Relaxed structures from a DFT study of SiF2N(CH3)2 adsorbed on Si-terminated Mo3Si(110)

They can include metastable forms and reference structures, such as a clean host or a free molecule. Learned potentials proposed many of the starting structures, and made any amorphous part.

A slab (C2F2H6Mo48NSi25), relaxed in rev-vdW-DF2 with the first 32 atoms held:
84
Lattice="11.9807 0 0 -3.9936 11.2955 0 0 0 25" pbc="T T F"
Si 5.99 0 6
Si 9.984 1.412 6
Si 1.997 2.824 6
Si 5.99 4.236 6
Si -1.997 5.648 6
Si 1.997 7.06 6
Si 5.99 8.472 6
Si -1.997 9.884 6
Mo 0.499 0.706 6.865
Mo 3.494 0.706 6.865
Mo -0.499 3.53 6.865
Mo 8.486 3.53 6.865
Mo 4.493 6.354 6.865
Mo 7.488 6.354 6.865
Mo 0.499 9.178 6.865
Mo 3.494 9.178 6.865
Mo 7.987 0.706 7.729
Mo 5.99 2.118 7.729
Mo 3.994 3.53 7.729
Mo 1.997 4.942 7.729
Mo 0 6.354 7.729
Mo -1.997 7.766 7.729
Mo 7.987 9.178 7.729
Mo 5.99 10.589 7.729
Mo 1.498 2.118 8.594
Mo 10.483 2.118 8.594
Mo 6.489 4.942 8.594
Mo 9.485 4.942 8.594
Mo 2.496 7.766 8.594
Mo 5.491 7.766 8.594
Mo -1.498 10.589 8.594
Mo 1.498 10.589 8.594
Si 0.01 0.011 9.432
Si 3.99 1.404 9.444
Si 7.985 2.84 9.439
Si -0.001 4.224 9.436
Si 4.007 5.657 9.439
Si 7.98 7.051 9.429
Si 0.017 8.482 9.443
Si 3.977 9.872 9.444
Mo 9.419 0.62 10.31
Mo 6.517 0.807 10.321
Mo 5.403 3.447 10.33
Mo 2.588 3.594 10.3
Mo 1.47 6.255 10.319
Mo -1.43 6.442 10.314
Mo -2.55 9.095 10.319
Mo 6.55 9.265 10.316
Mo -0.011 2.109 11.142
Mo 8 4.958 11.143
Mo 2.006 0.709 11.163
Mo 9.983 3.533 11.153
Mo 5.992 6.365 11.152
Mo 3.994 7.764 11.175
Mo 1.995 9.167 11.164
Mo 0.002 10.595 11.178
Mo 7.539 2.209 12.083
Mo 0.436 4.874 12.082
Mo 8.442 7.703 12.102
Mo -0.44 7.823 12.112
Mo 4.452 10.537 12.112
Mo 7.534 10.655 12.099
Mo 3.595 5.011 12.249
Mo 4.407 2.014 12.304
Si 1.991 2.913 12.613
Si 5.989 4.201 12.645
Si 6.054 0.052 12.683
Si 9.935 1.351 12.681
Si -1.953 5.717 12.684
Si 1.964 6.971 12.717
Si 6.037 8.538 12.689
Si -2.04 9.817 12.689
N 4.348 2.314 14.623
Si 3.781 4.102 14.581
H 2.367 1.511 14.817
H 3.691 0.334 15.026
H 6.409 2.78 14.975
C 3.372 1.368 15.234
H 5.946 1.092 15.313
C 5.615 2.14 15.384
F 2.459 4.027 15.533
F 4.837 4.814 15.597
H 3.324 1.521 16.324
H 5.46 2.403 16.443

A slab (C2F2H6Mo48NSi25), relaxed in rev-vdW-DF2 with the first 32 atoms held:
84
Lattice="11.9807 0 0 -3.9936 11.2955 0 0 0 25" pbc="T T F"
Si 5.99 0 6
Si 9.984 1.412 6
Si 1.997 2.824 6
Si 5.99 4.236 6
Si -1.997 5.648 6
Si 1.997 7.06 6
Si 5.99 8.472 6
Si -1.997 9.884 6
Mo 0.499 0.706 6.865
Mo 3.494 0.706 6.865
Mo -0.499 3.53 6.865
Mo 8.486 3.53 6.865
Mo 4.493 6.354 6.865
Mo 7.488 6.354 6.865
Mo 0.499 9.178 6.865
Mo 3.494 9.178 6.865
Mo 7.987 0.706 7.729
Mo 5.99 2.118 7.729
Mo 3.994 3.53 7.729
Mo 1.997 4.942 7.729
Mo 0 6.354 7.729
Mo -1.997 7.766 7.729
Mo 7.987 9.178 7.729
Mo 5.99 10.589 7.729
Mo 1.498 2.118 8.594
Mo 10.483 2.118 8.594
Mo 6.489 4.942 8.594
Mo 9.485 4.942 8.594
Mo 2.496 7.766 8.594
Mo 5.491 7.766 8.594
Mo -1.498 10.589 8.594
Mo 1.498 10.589 8.594
Si 0.004 0.014 9.442
Si 3.986 1.403 9.444
Si 7.992 2.828 9.442
Si -0.01 4.224 9.434
Si 4.005 5.661 9.441
Si 7.977 7.047 9.441
Si 0.01 8.487 9.435
Si 3.986 9.868 9.439
Mo 9.414 0.636 10.319
Mo 6.543 0.775 10.291
Mo 5.458 3.449 10.322
Mo 2.553 3.613 10.307
Mo 1.434 6.272 10.317
Mo -1.437 6.445 10.316
Mo -2.558 9.095 10.321
Mo 6.55 9.261 10.319
Mo 1.992 0.701 11.161
Mo -0.001 2.121 11.165
Mo 9.99 3.541 11.153
Mo 7.988 4.949 11.169
Mo 5.993 6.344 11.175
Mo 3.992 7.759 11.161
Mo 1.993 9.178 11.164
Mo -0.001 10.582 11.164
Mo 4.458 2.062 12.059
Mo 0.461 4.877 12.106
Mo 3.542 4.998 12.085
Mo 8.446 7.711 12.114
Mo -0.451 7.834 12.109
Mo 4.432 10.513 12.082
Mo 7.522 10.655 12.119
Mo 7.6 2.273 12.16
Si 6.059 0.106 12.674
Si 9.927 1.347 12.699
Si 2.051 2.884 12.681
Si -1.938 5.717 12.683
Si 1.958 6.991 12.688
Si 6.03 8.541 12.685
Si -2.045 9.824 12.693
Si 5.958 4.201 12.807
Si 7.586 2.873 14.577
N 6.29 4.265 14.747
H 7.674 5.875 14.651
H 6.01 6.334 15.117
H 4.705 2.909 15.176
C 6.796 5.572 15.237
F 8.86 3.619 15.252
H 4.294 4.636 15.375
C 5.083 3.879 15.522
F 7.107 1.869 15.755
H 7.079 5.491 16.297
H 5.336 3.805 16.59

A slab (C2F2H6Mo48NSi25), relaxed in rev-vdW-DF2 with the first 32 atoms held:
84
Lattice="11.9807 0 0 -3.9936 11.2955 0 0 0 25" pbc="T T F"
Si 5.99 0 6
Si 9.984 1.412 6
Si 1.997 2.824 6
Si 5.99 4.236 6
Si -1.997 5.648 6
Si 1.997 7.06 6
Si 5.99 8.472 6
Si -1.997 9.884 6
Mo 0.499 0.706 6.865
Mo 3.494 0.706 6.865
Mo -0.499 3.53 6.865
Mo 8.486 3.53 6.865
Mo 4.493 6.354 6.865
Mo 7.488 6.354 6.865
Mo 0.499 9.178 6.865
Mo 3.494 9.178 6.865
Mo 7.987 0.706 7.729
Mo 5.99 2.118 7.729
Mo 3.994 3.53 7.729
Mo 1.997 4.942 7.729
Mo 0 6.354 7.729
Mo -1.997 7.766 7.729
Mo 7.987 9.178 7.729
Mo 5.99 10.589 7.729
Mo 1.498 2.118 8.594
Mo 10.483 2.118 8.594
Mo 6.489 4.942 8.594
Mo 9.485 4.942 8.594
Mo 2.496 7.766 8.594
Mo 5.491 7.766 8.594
Mo -1.498 10.589 8.594
Mo 1.498 10.589 8.594
Si 0.009 0.015 9.438
Si 3.983 1.404 9.44
Si 7.998 2.837 9.437
Si -0.002 4.233 9.439
Si 4.006 5.665 9.433
Si 7.983 7.047 9.439
Si 0.012 8.489 9.434
Si 3.985 9.871 9.44
Mo 9.424 0.619 10.323
Mo 6.551 0.79 10.318
Mo 5.434 3.442 10.315
Mo 2.531 3.616 10.308
Mo 1.443 6.276 10.306
Mo -1.428 6.416 10.308
Mo -2.56 9.095 10.315
Mo 6.548 9.263 10.318
Mo 1.994 0.715 11.162
Mo -0.003 2.121 11.173
Mo 9.988 3.527 11.172
Mo 7.996 4.942 11.162
Mo 6.003 6.361 11.157
Mo 3.994 7.773 11.171
Mo 2.004 9.18 11.172
Mo 0.003 10.603 11.158
Mo 3.562 5.021 12.041
Mo -0.446 7.855 12.041
Mo 4.436 2.066 12.111
Mo 7.531 2.178 12.111
Mo 8.458 7.695 12.111
Mo 4.447 10.525 12.112
Mo 7.531 10.65 12.111
Mo 0.442 4.864 12.253
Si 6.033 0.079 12.69
Si 9.94 1.349 12.694
Si 2.043 2.909 12.701
Si 5.951 4.177 12.679
Si -1.933 5.718 12.7
Si 1.969 7.021 12.735
Si 6.051 8.537 12.689
Si -2.037 9.825 12.681
Si 0.803 5.398 14.653
N 1.949 6.948 14.682
H 3.741 5.799 14.802
H 0.355 8.348 14.867
H 3.952 7.559 15.035
H 1.993 9.03 15.09
C 3.297 6.701 15.254
C 1.351 8.159 15.298
F -0.376 5.931 15.636
F 1.633 4.437 15.666
H 3.222 6.545 16.34
H 1.243 8.017 16.383

A slab (C2F2H6Mo48NSi25), relaxed in rev-vdW-DF2 with the first 32 atoms held:
84
Lattice="11.9807 0 0 -3.9936 11.2955 0 0 0 25" pbc="T T F"
Si 5.99 0 6
Si 9.984 1.412 6
Si 1.997 2.824 6
Si 5.99 4.236 6
Si -1.997 5.648 6
Si 1.997 7.06 6
Si 5.99 8.472 6
Si -1.997 9.884 6
Mo 0.499 0.706 6.865
Mo 3.494 0.706 6.865
Mo -0.499 3.53 6.865
Mo 8.486 3.53 6.865
Mo 4.493 6.354 6.865
Mo 7.488 6.354 6.865
Mo 0.499 9.178 6.865
Mo 3.494 9.178 6.865
Mo 7.987 0.706 7.729
Mo 5.99 2.118 7.729
Mo 3.994 3.53 7.729
Mo 1.997 4.942 7.729
Mo 0 6.354 7.729
Mo -1.997 7.766 7.729
Mo 7.987 9.178 7.729
Mo 5.99 10.589 7.729
Mo 1.498 2.118 8.594
Mo 10.483 2.118 8.594
Mo 6.489 4.942 8.594
Mo 9.485 4.942 8.594
Mo 2.496 7.766 8.594
Mo 5.491 7.766 8.594
Mo -1.498 10.589 8.594
Mo 1.498 10.589 8.594
Si 0.007 0.016 9.439
Si 3.984 1.396 9.435
Si 7.998 2.837 9.441
Si -0.012 4.223 9.441
Si 4.003 5.659 9.434
Si 7.982 7.056 9.442
Si 0.008 8.481 9.444
Si 3.989 9.87 9.442
Mo 9.424 0.623 10.319
Mo 6.551 0.788 10.321
Mo 5.431 3.438 10.316
Mo 2.56 3.612 10.317
Mo 1.441 6.27 10.307
Mo -1.464 6.434 10.322
Mo -2.55 9.109 10.291
Mo 6.56 9.247 10.318
Mo 2.001 0.706 11.164
Mo 0.002 2.125 11.161
Mo 9.982 3.54 11.175
Mo 7.986 4.936 11.17
Mo 5.984 6.343 11.153
Mo 3.994 7.763 11.165
Mo 2.002 9.182 11.161
Mo 0.001 10.597 11.164
Mo 4.444 2.05 12.109
Mo 7.528 2.172 12.114
Mo 0.451 4.886 12.085
Mo 3.533 5.007 12.107
Mo -0.464 7.822 12.058
Mo 4.458 10.524 12.119
Mo 7.549 10.667 12.082
Mo 8.374 7.611 12.158
Si 6.039 0.059 12.693
Si 9.944 1.342 12.685
Si 2.036 2.893 12.688
Si 5.931 4.167 12.683
Si 1.942 7 12.681
Si 6.047 8.537 12.7
Si -2.066 9.778 12.674
Si -1.965 5.684 12.808
Si 8.39 7.017 14.577
H 8.295 4.018 14.658
N 9.683 5.623 14.748
H 9.96 3.554 15.117
C 9.176 4.318 15.239
H -0.711 6.98 15.175
F 7.115 6.275 15.257
H -0.301 5.253 15.372
C -1.089 6.009 15.521
F 8.872 8.023 15.753
H 8.897 4.4 16.3
H -1.34 6.082 16.589

A slab (C2F2H6Mo48NSi25), relaxed in rev-vdW-DF2 with the first 32 atoms held:
84
Lattice="11.9807 0 0 -3.9936 11.2955 0 0 0 25" pbc="T T F"
Si 5.99 0 6
Si 9.984 1.412 6
Si 1.997 2.824 6
Si 5.99 4.236 6
Si -1.997 5.648 6
Si 1.997 7.06 6
Si 5.99 8.472 6
Si -1.997 9.884 6
Mo 0.499 0.706 6.865
Mo 3.494 0.706 6.865
Mo -0.499 3.53 6.865
Mo 8.486 3.53 6.865
Mo 4.493 6.354 6.865
Mo 7.488 6.354 6.865
Mo 0.499 9.178 6.865
Mo 3.494 9.178 6.865
Mo 7.987 0.706 7.729
Mo 5.99 2.118 7.729
Mo 3.994 3.53 7.729
Mo 1.997 4.942 7.729
Mo 0 6.354 7.729
Mo -1.997 7.766 7.729
Mo 7.987 9.178 7.729
Mo 5.99 10.589 7.729
Mo 1.498 2.118 8.594
Mo 10.483 2.118 8.594
Mo 6.489 4.942 8.594
Mo 9.485 4.942 8.594
Mo 2.496 7.766 8.594
Mo 5.491 7.766 8.594
Mo -1.498 10.589 8.594
Mo 1.498 10.589 8.594
Si -0.001 0.014 9.437
Si 3.987 1.397 9.434
Si 7.997 2.831 9.438
Si -0.007 4.228 9.428
Si 4.009 5.658 9.44
Si 7.974 7.046 9.442
Si 0.008 8.48 9.431
Si 3.986 9.873 9.442
Mo 9.406 0.633 10.328
Mo 6.564 0.777 10.312
Mo 5.468 3.433 10.314
Mo 2.561 3.62 10.313
Mo 1.438 6.273 10.317
Mo -1.439 6.442 10.32
Mo -2.559 9.091 10.314
Mo 6.535 9.268 10.319
Mo 0.007 2.131 11.142
Mo -0.018 10.574 11.147
Mo 1.988 0.707 11.152
Mo 9.985 3.545 11.156
Mo 7.99 4.939 11.178
Mo 5.989 6.341 11.164
Mo 3.995 7.761 11.167
Mo 1.994 9.169 11.166
Mo 4.42 2.051 12.054
Mo 0.453 4.881 12.107
Mo 3.561 5.005 12.104
Mo 8.447 7.712 12.117
Mo -0.455 7.829 12.105
Mo 4.423 10.488 12.145
Mo 7.528 10.678 12.095
Mo 7.558 2.14 12.274
Si 5.924 0.002 12.688
Si 9.984 1.388 12.676
Si 2.034 2.896 12.677
Si 5.958 4.138 12.709
Si -1.953 5.711 12.693
Si 1.954 6.98 12.688
Si 6.052 8.526 12.685
Si -2.057 9.819 12.687
Si 7.547 1.025 14.481
N 5.902 0.085 14.643
F 4.448 10.893 14.58
H 4.821 1.923 14.677
H 3.826 0.447 14.932
H 2.658 9.408 14.912
C 4.792 0.925 15.153
H 0.904 9.602 15.191
C 1.892 10.067 15.334
F 7.757 1.599 15.979
H 4.901 1.068 16.24
H 2.079 10.208 16.41
